Relaxed crystal structures

U2Zr2C3N (R-3m), relaxed in r2SCAN:
{"group": "R-3m", "cell": {"a": 3.377, "c": 34.123}, "sites": [["U", "6c", 0, 0, 0.1231], ["Zr", "6c", 0, 0, 0.372], ["C", "3a", 0, 0, 0], ["C", "6c", 0, 0, 0.2524], ["N", "3b", 0, 0, 0.5]]}

UZrN2 (R-3m), relaxed in PBE:
{"group": "R-3m", "cell": {"a": 3.319, "c": 16.666}, "sites": [["U", "3a", 0, 0, 0], ["Zr", "3b", 0, 0, 0.5], ["N", "6c", 0, 0, 0.2451]]}

U3ZrN4S2 (P-3m1), relaxed in r2SCAN:
{"group": "P-3m1", "cell": {"a": 7.556, "c": 6.665}, "sites": [["U", "6i", 0.1672, 0.8328, 0.2862], ["Zr", "2d", "1/3", "2/3", 0.6962], ["N", "6i", 0.1706, 0.8294, 0.6325], ["N", "2d", "1/3", "2/3", 0.3731], ["S", "1a", 0, 0, 0], ["S", "3e", 0.5, 0, 0]]}

U3ZrP2N4 (P-3m1), relaxed in r2SCAN:
{"group": "P-3m1", "cell": {"a": 7.523, "c": 6.558}, "sites": [["U", "6i", 0.1671, 0.8329, 0.2837], ["Zr", "2d", "1/3", "2/3", 0.7078], ["N", "6i", 0.1689, 0.8311, 0.6252], ["N", "2d", "1/3", "2/3", 0.3661], ["P", "1a", 0, 0, 0], ["P", "3e", 0.5, 0, 0]]}

U3ZrN4Se2 (P-3m1), relaxed in r2SCAN:
{"group": "P-3m1", "cell": {"a": 7.632, "c": 6.909}, "sites": [["U", "6i", 0.1677, 0.8323, 0.296], ["Zr", "2d", "1/3", "2/3", 0.6869], ["N", "6i", 0.1706, 0.8294, 0.6285], ["N", "2d", "1/3", "2/3", 0.3785], ["Se", "1a", 0, 0, 0], ["Se", "3e", 0.5, 0, 0]]}

UZr2 (P-6m2), relaxed in r2SCAN:
{"group": "P-6m2", "cell": {"a": 5.105, "c": 3.065}, "sites": [["Zr", "1a", 0, 0, 0], ["U", "1d", "1/3", "2/3", 0.5], ["Zr", "1f", "2/3", "1/3", 0.5]]}

U3ZrN4Te2 (P4/mmm), relaxed in r2SCAN:
{"group": "P4/mmm", "cell": {"a": 5.514, "c": 12.637}, "sites": [["Zr", "2g", 0, 0, 0.3276], ["U", "2h", 0.5, 0.5, 0.3438], ["U", "4i", 0, 0.5, 0.1639], ["N", "8r", 0.2487, 0.2487, 0.2525], ["Te", "1a", 0, 0, 0], ["Te", "1c", 0.5, 0.5, 0], ["Te", "2e", 0, 0.5, 0.5]]}
